Relaxed structures: Si0.125Ge0.875/Si0.03125Ge0.96875 on Si0.375Ge0.625(001)

Each layer is strained to the substrate's lattice, and an alloy is one quasirandom cell.

A superlattice of the two layers (Ge87Si9), relaxed in r2SCAN:
96
Lattice="7.8743 0 0 0 7.8743 0 0 0 34.078" pbc="T T T"
Si 0.028 0.007 0.731
Ge 3.909 0 0.722
Ge 0.001 3.93 0.705
Ge 3.937 3.938 0.679
Si 1.947 0.006 2.104
Ge 5.93 0.006 2.101
Ge 1.976 3.932 2.118
Ge 5.898 3.933 2.119
Ge 1.994 1.938 3.527
Ge 1.963 5.936 3.505
Ge 5.911 5.911 3.53
Ge 5.881 1.965 3.55
Ge 0.005 1.966 4.944
Si 3.933 1.961 4.938
Ge 3.932 5.915 4.938
Ge 0.005 5.909 4.958
Ge 3.937 0.029 6.344
Ge 3.933 3.91 6.338
Ge 0 0.009 6.38
Ge 0.005 3.93 6.375
Ge 1.98 0.011 7.788
Ge 5.895 0.011 7.788
Ge 1.976 3.928 7.793
Ge 5.9 3.928 7.793
Ge 1.995 1.966 9.234
Ge 5.881 1.962 9.239
Ge 1.971 5.909 9.202
Ge 5.904 5.914 9.209
Ge 0.004 1.938 10.645
Si 3.934 1.966 10.629
Ge 0.005 5.937 10.646
Ge 3.933 5.908 10.629
Ge 3.91 0.029 12.033
Ge 0 3.932 12.04
Ge 3.937 3.909 12.022
Si 0.026 0.006 12.057
Si 1.95 0.009 13.421
Ge 5.926 0.01 13.423
Ge 1.97 3.926 13.458
Ge 5.903 3.927 13.46
Ge 1.964 5.944 14.826
Ge 1.985 1.928 14.861
Ge 5.888 1.956 14.888
Ge 5.908 5.917 14.853
Ge 0.005 1.935 16.297
Si 3.93 1.954 16.26
Ge 0.005 5.939 16.283
Ge 3.93 5.92 16.259
Ge 3.929 3.908 17.646
Ge 3.936 0.028 17.674
Ge 0.007 3.94 17.684
Si 0 7.872 17.695
Ge 1.945 0.004 19.087
Ge 5.929 0.003 19.085
Ge 1.977 3.933 19.105
Ge 5.897 3.933 19.09
Ge 1.965 1.964 20.53
Ge 5.909 1.967 20.525
Ge 1.972 5.909 20.522
Ge 5.901 5.906 20.517
Ge 7.873 5.903 21.947
Ge 3.938 1.965 21.953
Ge 7.873 1.97 21.958
Ge 3.938 5.909 21.954
Ge 3.938 0 23.385
Ge -0.001 3.939 23.382
Ge 3.937 3.937 23.386
Ge 7.873 7.872 23.38
Ge 1.964 3.938 24.817
Ge 5.91 3.938 24.817
Ge 1.968 7.873 24.812
Ge 5.906 7.873 24.812
Ge 1.964 1.966 26.245
Ge 5.91 1.965 26.244
Ge 1.965 5.908 26.246
Ge 5.91 5.908 26.245
Ge 7.873 1.943 27.686
Ge 3.938 1.972 27.669
Ge 3.938 5.902 27.668
Ge 7.873 5.931 27.686
Si 0 -0.001 29.082
Ge 3.94 3.938 29.108
Ge 7.872 3.937 29.093
Ge 3.938 7.873 29.09
Ge 1.96 3.938 30.525
Ge 5.916 3.938 30.538
Ge 1.937 7.873 30.485
Ge 5.937 7.873 30.486
Ge 5.918 1.949 31.943
Ge 1.957 1.956 31.932
Ge 1.955 5.918 31.937
Ge 5.921 5.925 31.948
Ge 3.933 1.953 33.348
Ge 3.933 5.921 33.35
Ge 0.006 1.934 33.387
Ge 0.006 5.94 33.4
